Relaxed structures from a DFT study of the reaction Si-O + HF → Si-F + H-O of one molecule with one Si-O bond in fluorosilicate glass (SiOF) with 7% F (modelled as Si36F8O68)

They can include metastable forms, forms that only their symmetry keeps from distorting, and reference structures, such as a clean host or a free molecule. Many lattices were held, and may come from another functional. Learned potentials proposed many of the starting structures, and made any amorphous part.

A cell of the film with the gas or its products, at a minimum along the reaction's path (9 F, 1 H, 68 O and 36 Si atoms), relaxed in r2SCAN+rVV10:
114
Lattice="12.0532 0.0236 -0.2607 0.0233 12.0602 -0.1696 -0.2632 -0.1715 11.6149" pbc="T T T"
O 3.266 10.061 -0.143
O 10.634 2.653 0.113
O 5.64 3.15 0.193
O 3.502 7.442 0.166
O 2.633 0.532 0.329
O 8.782 0.814 0.412
O 10.98 8.529 0.471
O 5.152 11.826 0.607
O 7.1 7.453 0.775
Si 9.662 1.914 1.189
O 4.259 5.153 1.207
Si 4.715 3.629 1.42
Si 3.559 6.572 1.527
O 3.392 2.732 1.569
Si 2.534 1.384 1.693
F 7.284 10.952 1.761
O 8.641 2.961 1.886
O 0.997 1.765 1.972
O 8.395 5.541 1.992
Si 5.833 11.524 2.029
O 2.039 6.465 2.061
Si 7.898 7.074 2.126
Si 10.724 8.406 2.054
O 10.561 1.236 2.336
O 9.184 8.021 2.338
O 11.704 7.261 2.641
O 4.421 7.231 2.728
O 11.035 9.85 2.704
O 3.104 0.397 2.85
O 5.568 3.426 2.806
Si 8.986 4.275 2.765
O 5.024 10.364 2.795
O 10.592 4.375 2.911
O 5.982 0.815 3.061
Si 0.006 1.357 3.173
Si 1.068 6.596 3.34
O 6.937 7.148 3.42
O 0.433 11.986 3.635
H 3.109 0.69 3.771
Si 5.624 2.175 3.835
O 0.893 5.095 3.928
Si 11.595 10.76 3.908
Si 11.731 4.126 4.032
Si 5.433 7.229 3.991
O 0.091 2.538 4.289
O 8.401 4.13 4.269
O 2.89 9.787 4.338
Si 4.487 9.995 4.262
O 1.696 7.503 4.522
F 4.209 2.081 4.563
O 10.37 11.431 4.719
O 5.213 8.637 4.761
O 6.656 2.384 5.049
O 5.132 6.053 5.081
O 0.419 9.799 5.143
O 9.228 1.765 5.22
Si 1.796 8.964 5.209
Si 8.136 2.948 5.326
O 4.855 11.207 5.266
F 7.74 10.139 5.377
O 11.203 4.512 5.52
F 11.053 7.104 5.671
Si 9.948 0.51 5.943
Si 11.476 5.797 6.464
Si 4.682 5.896 6.637
F 11.235 1.055 6.683
F 8.194 3.53 6.795
O 3.394 4.896 6.766
O 2.193 8.817 6.772
Si 7.879 10.734 6.839
Si 4.954 11.263 6.876
O 9.006 11.884 6.859
O 0.988 5.936 7.077
O 4.285 7.322 7.255
O 6.506 11.447 7.272
O 4.083 0.483 7.526
O 5.883 5.31 7.536
O 4.428 9.905 7.562
Si 2.115 5.002 7.75
Si 3.475 8.618 7.745
O 10.619 5.687 7.793
O 8.255 9.516 7.826
O 1.413 3.603 8.13
O 8.181 5.73 8.7
Si 3.62 0.928 9.001
O 2.038 1.244 9.018
Si 6.65 5.309 8.955
Si 9.714 5.514 9.104
F 2.614 5.658 9.106
O 3.075 8.426 9.298
O 11.739 2.242 9.412
Si 1.212 2.574 9.364
Si 8.547 9.604 9.421
O 4.411 2.265 9.459
O 9.24 1.447 9.621
O 6.543 3.84 9.612
O 9.885 4.048 9.716
O 10.103 9.253 9.693
O 3.951 11.737 9.807
O 8.151 11.106 9.853
O 6.061 6.401 10.001
Si 10.321 2.557 10.106
O 6.689 1.278 10.24
O 10.175 6.615 10.194
O 7.708 8.498 10.226
Si 5.765 2.604 10.287
F 0.286 8.019 10.354
Si 8.13 0.59 10.453
Si 10.817 8.059 10.522
F 1.804 3.266 10.669
Si 3.593 8.524 10.831
Si 6.469 7.705 10.875
O 5.207 8.703 10.852
Si 3.559 11.394 11.334

A cell of the film after the reaction (9 F, 1 H, 68 O and 36 Si atoms), relaxed in r2SCAN+rVV10:
114
Lattice="12.0532 0.0236 -0.2607 0.0233 12.0602 -0.1696 -0.2632 -0.1715 11.6149" pbc="T T T"
O 3.249 10.04 -0.152
O 10.638 2.671 0.128
O 3.5 7.418 0.142
O 5.666 3.16 0.186
O 2.567 0.515 0.259
O 8.8 0.823 0.419
O 10.978 8.529 0.489
O 5.087 11.846 0.603
O 7.095 7.45 0.783
Si 9.668 1.926 1.201
O 4.154 5.086 1.164
Si 4.712 3.598 1.407
Si 3.526 6.535 1.496
O 3.465 2.602 1.566
Si 2.518 1.321 1.662
F 7.253 11.041 1.737
O 8.647 2.97 1.901
O 0.999 1.766 1.953
O 8.402 5.553 2.011
O 2.004 6.489 2.038
Si 5.786 11.564 2.021
Si 7.891 7.082 2.138
Si 10.71 8.422 2.07
O 10.568 1.246 2.35
O 9.169 8.042 2.352
O 4.421 7.153 2.694
O 11.691 7.288 2.676
O 11.023 9.875 2.706
O 3.056 0.339 2.838
O 5.558 3.465 2.802
Si 8.982 4.282 2.786
O 5.032 10.359 2.781
O 10.589 4.386 2.938
O 5.89 0.852 3.057
Si 0.018 1.382 3.167
H 2.431 11.91 3.198
Si 1.064 6.623 3.341
O 6.923 7.157 3.428
O 0.472 11.989 3.602
Si 5.546 2.212 3.843
O 0.894 5.126 3.941
Si 11.601 10.782 3.9
Si 11.741 4.144 4.046
Si 5.407 7.197 3.974
Si 4.494 10.005 4.249
O 0.105 2.555 4.286
O 8.385 4.135 4.284
O 2.878 9.872 4.312
O 1.73 7.546 4.494
F 4.139 2.175 4.561
O 5.139 8.603 4.731
O 10.404 11.496 4.704
O 6.608 2.397 5.042
O 5.124 6.028 5.075
O 0.424 9.821 5.133
O 9.177 1.766 5.237
Si 1.813 9.002 5.192
Si 8.084 2.952 5.331
O 4.919 11.176 5.268
F 7.779 10.108 5.392
O 11.227 4.518 5.541
F 11.096 7.114 5.67
Si 9.948 0.541 5.952
Si 11.505 5.81 6.475
Si 4.69 5.882 6.637
F 11.22 1.124 6.686
O 2.229 8.858 6.747
F 8.145 3.529 6.802
O 3.411 4.875 6.793
Si 7.916 10.716 6.849
Si 5 11.25 6.875
O 9.054 11.855 6.868
O 1.017 5.945 7.091
O 4.281 7.31 7.242
O 6.55 11.445 7.276
O 4.122 0.468 7.515
O 5.908 5.323 7.531
O 4.48 9.89 7.564
Si 3.5 8.622 7.732
Si 2.133 5.002 7.774
O 10.638 5.719 7.8
O 8.275 9.502 7.845
O 1.408 3.617 8.162
O 8.202 5.724 8.712
Si 3.637 0.912 8.983
O 2.058 1.241 8.979
Si 6.668 5.308 8.953
Si 9.738 5.516 9.11
F 2.634 5.659 9.128
O 3.082 8.426 9.28
Si 1.239 2.561 9.377
Si 8.563 9.6 9.44
O 4.428 2.242 9.463
O 11.772 2.222 9.451
O 9.267 1.448 9.631
O 6.551 3.834 9.598
O 9.928 4.044 9.702
O 10.119 9.245 9.709
O 3.939 11.707 9.783
O 8.179 11.106 9.863
O 6.078 6.4 10.001
Si 10.347 2.556 10.119
O 6.712 1.276 10.239
O 10.193 6.608 10.213
O 7.716 8.504 10.249
Si 5.781 2.598 10.283
F 0.302 8.016 10.389
Si 8.153 0.591 10.459
Si 10.828 8.053 10.542
F 1.856 3.229 10.683
Si 3.59 8.509 10.818
Si 6.472 7.703 10.881
O 5.204 8.694 10.851
Si 3.517 11.382 11.305

A cell of the film after the gas was taken out (8 F, 68 O and 36 Si atoms), relaxed in r2SCAN+rVV10:
112
Lattice="12.0532 0.0236 -0.2607 0.0233 12.0602 -0.1696 -0.2632 -0.1715 11.6149" pbc="T T T"
Si 4.103 11.317 -0.083
O 3.235 7.346 0.046
O 10.888 2.619 0.08
O 8.96 0.865 0.429
O 11.097 8.523 0.441
O 5.604 11.102 0.506
O 7.103 7.204 0.635
O 3.538 2.599 0.903
O 3.154 0.045 1.15
Si 4.701 3.724 1.075
Si 9.89 1.953 1.181
O 4.021 5.153 1.251
Si 3.376 6.604 1.465
O 8.876 3.021 1.842
Si 2.962 1.454 1.9
Si 7.875 7.065 2.049
Si 10.692 8.441 1.998
Si 6.099 11.271 2.026
O 1.885 6.533 2.06
O 9.132 8.068 2.143
O 1.409 1.668 2.235
O 8.399 5.548 2.189
F 7.464 10.503 2.202
O 10.829 1.294 2.3
O 5.557 3.314 2.403
O 4.327 7.372 2.531
O 6.298 0.763 2.574
O 11.001 9.893 2.64
O 11.578 7.287 2.712
Si 8.908 4.223 2.918
O 4.942 10.624 2.933
Si 0.221 1.356 3.279
O 3.86 1.512 3.272
Si 5.43 1.948 3.275
O 6.846 7.354 3.258
O 10.422 4.387 3.428
Si 0.954 6.62 3.364
Si 5.332 7.351 3.802
O 0.459 11.957 3.763
O 0.822 5.112 3.925
Si 11.521 10.755 3.902
O 7.987 3.876 4.205
O 2.736 9.846 4.223
Si 11.771 4.119 4.253
Si 4.33 10.088 4.31
O 0.188 2.558 4.367
O 1.637 7.509 4.527
O 6.05 2.187 4.748
O 5.053 8.686 4.672
O 10.247 11.394 4.657
O 5.075 6.102 4.814
O 8.611 1.42 4.956
Si 7.558 2.635 5.128
O 0.281 9.742 5.144
Si 1.707 8.995 5.158
F 7.459 10.075 5.508
O 4.604 11.174 5.463
Si 9.614 0.459 5.785
O 11.554 4.475 5.818
F 11.359 7.064 6.029
F 10.766 1.35 6.4
Si 4.798 5.909 6.398
F 7.57 3.057 6.649
O 3.689 4.726 6.631
Si 11.884 5.752 6.746
O 2.199 8.908 6.691
O 8.867 11.809 6.834
Si 7.678 10.729 6.937
O 4.203 7.246 7.063
Si 4.776 11.207 7.061
O 6.158 5.538 7.172
O 1.416 5.917 7.255
O 6.337 11.511 7.376
Si 2.527 4.85 7.746
Si 3.424 8.511 7.668
O 4.431 9.779 7.735
O 3.802 0.312 7.8
O 8.069 9.547 7.961
O 1.739 3.482 8.078
O 8.524 5.572 8.225
O 11.161 5.577 8.157
Si 6.956 5.336 8.555
F 3.231 5.339 9.086
Si 9.869 5.539 9.109
O 11.724 2.456 9.223
O 6.684 3.863 9.153
O 2.925 8.171 9.163
Si 3.616 0.99 9.251
O 4.527 2.324 9.312
Si 1.242 2.737 9.43
O 2.069 1.365 9.533
Si 8.45 9.756 9.529
O 9.28 1.581 9.63
O 6.549 6.41 9.685
O 10.018 9.437 9.777
O 8.084 11.291 9.842
O 9.866 4.178 9.957
Si 10.388 2.665 10.103
Si 5.874 2.822 10.065
O 9.951 6.798 10.12
F 0.153 8.062 10.151
O 4.059 -0.083 10.353
O 6.772 1.518 10.392
Si 8.183 0.749 10.502
Si 10.74 8.167 10.474
O 7.633 8.737 10.452
F 1.56 3.7 10.652
Si 3.497 8.319 10.667
O 5.104 8.29 10.671
Si 6.542 7.597 10.768
O 3.071 9.768 11.243
O 5.434 3.563 11.431

A cell of the film with the gas or its products, at a minimum along the reaction's path (9 F, 1 H, 68 O and 36 Si atoms), relaxed in r2SCAN+rVV10:
114
Lattice="11.5914 -0.0916 -0.1831 -0.0939 12.4355 0.1593 -0.1826 0.161 11.8605" pbc="T T T"
O 5.002 0.017 -0.046
O 5.36 3.225 -0.017
F 5.869 7.166 0.273
Si 0.809 7.488 0.28
O 2.012 8.579 0.262
O 10.578 0.783 0.359
Si 8.896 4.235 0.361
O 1.413 6.011 0.513
O 8.857 11.109 0.606
Si 10.385 11.609 0.616
Si 2.803 5.238 0.724
Si 7.393 10.489 0.768
O 7.806 3.21 0.966
O 2.529 3.715 1.187
O 7.494 8.942 1.236
Si 6.25 2.987 1.292
O 11.39 7.779 1.293
Si 5.479 0.055 1.508
O 9.477 5.14 1.559
Si 6.539 7.693 1.604
O 6.111 1.496 1.85
F 3.624 6.001 1.848
O 6.501 11.326 1.843
O 11.072 11.21 2.011
O 7.366 6.492 2.28
F 0.8 2.233 2.435
F 5.793 3.996 2.418
Si 2.071 3.155 2.634
O 5.386 8.136 2.641
O 4.129 12.297 2.662
Si 8.77 5.908 2.804
Si 11.192 7.702 2.899
O 3.277 2.273 3.233
O 9.728 7.118 3.236
O 1.682 4.447 3.488
Si 10.684 10.673 3.476
O 11.194 9.155 3.569
Si 3.625 0.775 3.711
O 0.751 6.875 3.742
O 9.089 10.871 3.731
O 8.582 4.938 4.087
O 2.284 0.068 4.215
Si 5.247 7.849 4.219
Si 0.961 5.459 4.496
F 5.313 6.3 4.527
O 6.749 11.719 4.744
O 11.115 4.813 4.778
O 3.844 8.411 4.755
O -0.158 11.565 4.844
O 4.726 0.801 4.9
O 6.486 8.568 4.972
Si 8.296 11.364 5.06
Si 9.62 4.447 5.239
F 1.254 2.631 5.432
O 9.503 2.839 5.37
O 1.963 10.111 5.443
Si 1.352 11.603 5.395
O 9.152 0.216 5.494
Si 5.461 11.998 5.688
O 1.913 5.691 5.777
Si 3.406 9.52 5.842
O 4.5 10.709 5.818
H 0.489 2.338 5.923
O 8.292 10.138 6.126
Si 9.579 1.529 6.3
Si 7.402 8.802 6.272
O 8.348 7.532 6.468
O 9.307 5.131 6.675
O 11.136 1.44 6.816
O 1.384 12.212 6.89
O 6.011 12.349 7.165
O 3.072 3.807 7.304
Si 2.215 5.166 7.26
O 3.302 8.848 7.298
O 8.585 1.679 7.537
Si 8.879 6.44 7.522
F 6.463 8.973 7.539
Si 0.726 0.717 7.804
O 4.343 1.574 7.885
F 0.82 4.871 7.979
O 2.987 6.328 8.072
O 10.104 7.083 8.341
O 0.972 7.985 8.279
Si 5.466 0.524 8.352
O 1.781 1.764 8.417
Si 3.178 2.58 8.352
Si 2.59 7.871 8.358
O 7.694 6.094 8.564
Si 8.028 2 8.996
Si 11.222 8.02 8.995
O 10.802 9.597 9.045
O 7.802 3.573 9.145
O -0.07 12.246 9.092
O 6.634 1.226 9.223
O 4.718 11.806 9.441
Si 7.263 5 9.659
O 3.588 3.193 9.789
O 5.655 4.942 9.787
O 3.063 8.292 9.839
Si 0.014 10.895 9.972
O 9.109 1.514 10.083
O 1.57 10.463 10.132
F 0.037 2.287 10.483
Si 4.484 4.224 10.646
O -0.129 7.648 10.713
Si 2.589 9.437 10.878
Si 4.943 11.351 10.97
Si 10.259 2.055 11.075
O 7.996 5.305 11.082
O 3.503 5.36 11.243
O 6.437 10.757 11.199
O 10.977 11.08 11.243
O 3.877 10.225 11.401
O 9.93 3.528 11.622

A cell of the film with the gas or its products, at a minimum along the reaction's path (9 F, 1 H, 68 O and 36 Si atoms), relaxed in r2SCAN+rVV10:
114
Lattice="11.5914 -0.0916 -0.1831 -0.0939 12.4355 0.1593 -0.1826 0.161 11.8605" pbc="T T T"
O 5.48 3.189 0.108
O 2.229 8.636 0.223
O 10.715 0.688 0.284
Si 9.03 4.012 0.345
F 5.52 7.515 0.298
Si 1.007 7.569 0.293
O 1.613 6.083 0.443
O 8.918 11.12 0.521
Si 7.441 10.533 0.64
Si 10.472 11.528 0.582
O 7.988 2.868 0.84
Si 2.988 5.337 0.778
O 7.505 8.976 1.062
Si 6.452 2.845 1.327
O 2.637 3.855 1.296
Si 5.458 0.009 1.453
Si 6.463 7.838 1.524
O 9.369 4.97 1.593
O 0.105 7.916 1.573
O 6.503 11.296 1.736
O 6.116 1.405 1.925
F 3.721 6.122 1.949
O 7.265 6.506 1.918
O 11.037 11.1 2.028
F 0.756 2.291 2.168
F 6.251 3.908 2.481
O 4.057 12.24 2.549
Si 2.007 3.16 2.598
Si 8.628 5.997 2.601
O 5.567 8.34 2.761
O 9.625 7.225 2.852
Si 11.171 7.665 2.905
O 3.131 2.181 3.192
Si 10.582 10.589 3.488
Si 3.49 0.669 3.604
O 1.512 4.265 3.648
O 8.959 10.755 3.644
O 11.133 9.083 3.661
O 0.493 6.701 3.914
O 8.329 5.348 4.048
O 2.051 12.372 4.245
Si 5.185 8.02 4.288
F 5.095 6.458 4.51
O 10.78 4.52 4.648
Si 0.66 5.242 4.603
O 3.761 8.693 4.632
O 6.434 11.463 4.562
O 11.261 11.437 4.684
O 4.559 0.739 4.819
Si 8.032 11.348 4.841
O 8.599 0.42 4.992
Si 9.244 4.61 5.152
F 10.755 1.699 5.327
O 8.643 3.108 5.271
O 6.332 8.582 5.273
Si 1.185 11.668 5.41
Si 5.324 11.98 5.638
Si 9.206 1.681 5.742
O 1.804 10.191 5.672
Si 3.278 9.584 5.899
O 1.447 5.348 6.006
O 8.171 10.326 6.097
O 4.333 10.793 6.079
Si 7.333 8.992 6.461
O 1.311 0.093 6.603
O 9.245 5.364 6.578
O 8.355 7.798 6.721
O 6.18 0.07 6.801
H -0.018 2.415 6.939
O 3.285 8.666 7.211
O 9.048 1.553 7.324
O 2.843 3.596 7.465
Si 2.019 4.984 7.466
Si 8.873 6.56 7.599
O 0.229 2.206 7.847
F 6.489 9.28 7.769
Si 1.035 0.819 8.027
O 4.865 1.97 7.998
O 2.959 6.183 8.013
Si 5.789 0.668 8.249
Si 2.601 7.734 8.325
O 0.989 7.891 8.302
Si 3.428 2.505 8.521
F 0.783 4.886 8.458
O 10.127 7.056 8.472
O 7.715 6.078 8.613
O 2.461 1.22 8.683
Si 8.459 1.959 8.767
O 8.021 3.51 8.829
O 7.141 1.064 9.04
Si 11.271 8.019 9.043
O 10.866 9.601 9.001
O 0.1 12.248 9.137
O 4.908 12.014 9.31
Si 7.422 4.819 9.569
O 5.827 4.715 9.79
O 3.147 8.187 9.774
O 9.566 1.651 9.882
O 3.638 3.224 9.948
Si 0.12 10.861 9.949
O 1.664 10.373 10.019
F 0.473 2.258 10.707
Si 4.646 4.182 10.753
O -0.036 7.756 10.786
Si 2.74 9.411 10.757
Si 5.05 11.463 10.814
O 8.165 5.014 11.002
Si 10.587 2.031 11.066
O 4.025 10.271 11.134
O 6.545 10.887 11.056
O 11.114 10.964 11.257
O 3.784 5.403 11.369
O 4.854 0.214 11.741
O 10.198 3.453 11.715

A cell of the film after the reaction (9 F, 1 H, 68 O and 36 Si atoms), relaxed in r2SCAN+rVV10:
114
Lattice="11.5914 -0.0916 -0.1831 -0.0939 12.4355 0.1593 -0.1826 0.161 11.8605" pbc="T T T"
O 10.335 3.282 -0.097
O 5.493 3.151 0.015
O 2.165 8.631 0.194
O 10.794 0.679 0.262
Si 0.964 7.539 0.253
F 5.612 7.522 0.267
Si 8.99 4.039 0.354
O 1.611 6.063 0.358
O 8.914 11.176 0.484
Si 10.482 11.524 0.557
Si 3.006 5.37 0.739
Si 7.45 10.559 0.655
O 7.946 2.941 0.93
O 7.542 9.012 1.114
Si 6.383 2.879 1.313
O 2.708 3.894 1.303
Si 5.451 0.019 1.466
O 9.361 5.061 1.536
O 0.055 7.839 1.542
Si 6.481 7.873 1.54
O 6.531 11.342 1.749
O 6.063 1.44 1.923
F 3.693 6.23 1.882
O 7.261 6.554 2.011
O 11.028 11.083 2.003
F 0.804 2.345 2.134
F 6.056 3.97 2.41
Si 2.068 3.182 2.592
Si 8.634 6 2.636
O 4.065 12.216 2.574
O 5.511 8.388 2.716
Si 11.189 7.641 2.903
O 9.64 7.204 2.956
O 3.172 2.175 3.171
Si 10.588 10.569 3.467
Si 3.502 0.665 3.618
O 11.184 9.078 3.622
O 8.965 10.713 3.638
O 1.595 4.276 3.659
O 0.549 6.699 3.893
O 8.342 5.241 4.029
Si 5.122 8.047 4.238
O 2.049 12.396 4.259
F 4.993 6.484 4.439
O 10.82 4.51 4.58
Si 0.698 5.239 4.584
O 3.712 8.739 4.601
O 6.449 11.46 4.568
O 11.259 11.424 4.659
O 4.566 0.729 4.838
Si 8.049 11.317 4.845
O 8.643 0.367 5.023
Si 9.3 4.543 5.131
O 6.287 8.565 5.226
F 10.827 1.591 5.313
O 8.737 3.04 5.299
Si 1.162 11.7 5.415
Si 5.339 11.968 5.646
O 1.797 10.239 5.723
Si 9.312 1.611 5.767
Si 3.263 9.601 5.901
O 1.445 5.377 6.009
O 8.157 10.265 6.082
O 4.348 10.781 6.092
Si 7.306 8.932 6.412
O 9.308 5.323 6.547
O 1.239 0.141 6.596
O 8.316 7.717 6.624
O 6.093 12.477 6.979
O 3.274 8.643 7.186
O 9.064 1.463 7.344
O 2.885 3.59 7.399
Si 2.055 4.972 7.434
Si 8.878 6.524 7.536
F 6.48 9.187 7.739
O 0.147 2.231 7.814
Si 0.984 0.863 8.014
O 4.874 1.943 8.011
O 2.96 6.171 8.027
Si 5.79 0.634 8.266
Si 2.596 7.727 8.314
O 0.984 7.867 8.291
O 10.111 7.074 8.406
Si 3.438 2.507 8.483
H 0.243 2.908 8.497
F 0.834 4.785 8.458
O 2.426 1.259 8.649
O 7.732 6.036 8.56
Si 8.452 1.917 8.756
O 8.013 3.471 8.776
Si 11.251 8.02 9.006
O 10.866 9.606 8.957
O 7.137 1.029 9.064
O 0.08 12.267 9.133
O 4.893 11.992 9.328
Si 7.416 4.782 9.513
O 5.816 4.701 9.713
O 3.134 8.191 9.763
O 9.544 1.66 9.904
O 3.6 3.263 9.898
Si 0.109 10.864 9.918
O 1.655 10.381 9.987
F 0.42 2.378 10.655
Si 4.645 4.188 10.698
Si 2.708 9.409 10.746
O -0.089 7.742 10.751
Si 5.028 11.443 10.835
O 8.135 4.97 10.959
Si 10.564 2.048 11.082
O 6.518 10.858 11.084
O 3.99 10.26 11.155
O 11.099 10.938 11.228
O 3.824 5.418 11.346
O 4.835 0.198 11.756

A cell of the film after the reaction (9 F, 1 H, 68 O and 36 Si atoms), relaxed in r2SCAN+rVV10:
114
Lattice="11.5914 -0.0916 -0.1831 -0.0939 12.4355 0.1593 -0.1826 0.161 11.8605" pbc="T T T"
F 6.038 7.211 0.112
O 1.867 8.608 0.08
O 4.948 12.374 0.138
O 10.583 0.858 0.22
Si 8.98 4.182 0.243
O 1.277 6.058 0.282
O 5.353 3.317 0.353
O 8.796 11.239 0.538
Si 10.341 11.688 0.474
Si 2.659 5.382 0.727
O 7.947 3.047 0.763
Si 7.421 10.452 0.762
O 11.1 7.87 0.9
O 7.679 8.919 1.213
Si 6.48 2.884 1.4
Si 5.543 -0.013 1.526
O 9.52 5.027 1.497
Si 6.667 7.685 1.482
O 2.352 4.084 1.621
F 3.506 6.386 1.619
O 6.318 1.36 1.846
O 11.076 11.3 1.845
O 6.481 11.187 1.873
O 7.445 6.462 2.163
Si 11.176 7.8 2.526
O 5.469 8.142 2.46
F 6.342 3.794 2.682
Si 8.847 5.877 2.701
O 4.183 12.364 2.687
F 0.847 2.499 2.974
Si 2.174 3.365 3.036
O 0.972 7.096 2.971
O 9.852 7.069 3.076
O 3.445 2.396 3.269
O 11.178 9.205 3.304
Si 10.715 10.741 3.304
H 1.623 7.466 3.581
O 9.135 10.951 3.627
Si 3.732 0.876 3.732
O 8.592 4.983 4.021
Si 5.259 7.907 4.036
O 2.336 0.281 4.239
O 2.008 4.412 4.255
F 5.283 6.364 4.379
O 3.838 8.496 4.516
O 11.081 4.97 4.654
O -0.09 11.618 4.651
O 6.851 11.771 4.725
O 6.463 8.648 4.816
O 4.832 0.851 4.921
Si 8.398 11.381 5.008
O 9.598 2.85 5.204
Si 9.618 4.463 5.157
O 2.017 10.219 5.231
Si 1.024 5.193 5.256
Si 1.379 11.698 5.284
F 1.517 6.707 5.38
O 9.293 0.189 5.495
Si 3.431 9.579 5.65
O 4.557 10.733 5.679
Si 5.548 12.007 5.654
O 8.381 10.067 5.979
Si 7.372 8.814 6.133
Si 9.688 1.583 6.206
O 8.123 7.425 6.362
O 9.262 5.09 6.615
O 11.2 1.56 6.805
O 1.131 4.678 6.775
O 1.348 12.22 6.808
O 3.267 8.874 7.084
O 6.081 12.25 7.152
O 8.576 1.823 7.342
Si 8.746 6.396 7.431
F 6.435 9.098 7.382
Si 0.761 0.78 7.729
O 3.322 3.846 7.846
O 2.89 6.407 7.891
O 4.543 1.546 7.988
Si 2.184 4.971 7.954
O 0.867 8.074 8.008
O 9.972 7.172 8.131
Si 2.483 7.95 8.14
Si 5.632 0.425 8.376
O 1.932 1.676 8.401
O 7.612 5.995 8.522
Si 3.354 2.425 8.616
Si 11.125 8.098 8.745
Si 8.15 1.981 8.872
O 10.736 9.678 8.856
O -0.097 12.328 8.996
O 6.888 1.022 9.201
O 7.731 3.491 9.168
F 1.352 4.84 9.298
O 4.809 11.748 9.45
O 2.931 8.372 9.634
Si 7.212 4.925 9.669
O 9.411 1.589 9.786
Si -0.061 10.957 9.828
O 5.618 4.797 9.953
O 1.496 10.54 10.006
O 3.751 2.81 10.145
O -0.182 7.657 10.419
F 0.297 2.312 10.51
Si 2.486 9.476 10.73
Si 10.427 2.117 10.914
Si 4.491 4.064 10.877
O 8.023 5.29 11.036
Si 4.936 11.272 10.981
O 10.858 11.111 11.086
O 6.394 10.611 11.233
O 3.379 5.153 11.31
O 3.781 10.206 11.318
O 10.048 3.591 11.424
Si 0.473 7.686 11.884

A cell of the film with the gas or its products, at a minimum along the reaction's path (9 F, 1 H, 68 O and 36 Si atoms), relaxed in r2SCAN+rVV10:
114
Lattice="11.5914 -0.0916 -0.1831 -0.0939 12.4355 0.1593 -0.1826 0.161 11.8605" pbc="T T T"
O 10.506 0.745 0.319
Si 8.964 4.219 0.332
Si 0.888 7.537 0.264
O 2.131 8.581 0.26
O 1.439 6.045 0.521
F 5.713 7.136 0.503
O 8.938 10.966 0.565
Si 10.426 11.568 0.581
Si 7.423 10.468 0.678
Si 2.837 5.298 0.764
O 7.84 3.202 0.888
O 7.414 8.923 1.124
Si 6.289 3.009 1.245
O 2.536 3.777 1.213
O 11.484 7.878 1.27
Si 5.553 0.071 1.466
O 9.569 5.05 1.566
Si 6.566 7.686 1.722
O 6.143 1.525 1.824
O 6.597 11.359 1.77
F 3.597 6.04 1.94
O 11.103 11.22 2.003
O 7.486 6.467 2.219
F 0.846 2.24 2.445
F 5.851 4.03 2.368
Si 2.123 3.158 2.639
O 4.218 12.27 2.634
Si 8.87 5.878 2.778
Si 11.308 7.708 2.869
O 5.548 8.137 2.885
O 3.343 2.254 3.165
O 9.906 7.02 3.19
Si 10.775 10.691 3.479
O 1.766 4.346 3.646
O 11.236 9.156 3.578
H 8.488 9.52 3.585
Si 3.702 0.765 3.658
O 0.896 6.872 3.662
F 8.02 8.69 3.737
O 9.16 10.873 3.795
O 8.643 4.954 4.088
O 2.351 0.075 4.168
Si 5.187 7.831 4.419
Si 1.037 5.495 4.501
F 5.168 6.269 4.662
O 3.731 8.455 4.729
O 6.815 11.763 4.74
O 11.188 4.858 4.771
O -0.099 11.621 4.825
O 4.788 0.841 4.857
Si 8.342 11.403 5.137
Si 9.694 4.46 5.224
O 9.589 2.852 5.311
Si 1.4 11.695 5.405
O 6.179 8.494 5.506
O 9.236 0.227 5.554
O 1.958 10.193 5.567
Si 5.501 12.031 5.659
O 1.941 5.794 5.8
O 4.51 10.765 5.753
Si 3.418 9.573 5.851
O 8.26 10.153 6.156
Si 9.627 1.597 6.316
O 8.428 7.553 6.475
Si 7.423 8.802 6.467
O 9.393 5.135 6.669
O 1.43 12.431 6.83
O 11.1 1.52 6.975
O 6.021 12.374 7.145
O 3.065 3.83 7.207
Si 2.281 5.236 7.262
O 3.417 8.903 7.315
O 8.501 1.829 7.434
Si 8.979 6.452 7.512
Si 0.76 0.836 7.822
O 4.405 1.663 7.887
F 6.819 9.015 7.92
F 0.915 4.974 8.043
O 3.125 6.36 8.055
Si 5.496 0.569 8.333
Si 3.226 2.665 8.329
O 10.22 7.098 8.312
O 1.095 7.999 8.277
Si 2.714 7.901 8.36
O 1.836 1.855 8.452
O 7.806 6.101 8.565
Si 8.053 2.036 8.952
Si 11.327 8.046 8.968
O 10.913 9.625 9.004
O 0.078 12.26 9.09
O 6.689 1.214 9.213
O 7.788 3.584 9.231
O 4.71 11.86 9.407
O 3.639 3.369 9.719
Si 7.336 5.056 9.688
O 5.727 5.08 9.842
O 3.19 8.299 9.844
O 9.222 1.515 9.931
Si 0.129 10.909 9.954
O 1.675 10.451 10.128
F 0.137 2.209 10.549
Si 4.541 4.328 10.648
O -0.041 7.699 10.696
Si 2.702 9.442 10.877
Si 4.995 11.401 10.924
Si 10.297 2.018 11.024
O 8.101 5.363 11.093
O 6.507 10.84 11.104
O 11.084 11.084 11.229
O 3.564 5.434 11.305
O 3.977 10.248 11.399
O 9.966 3.494 11.556
O 4.874 0.218 11.78
O 5.196 3.406 11.806
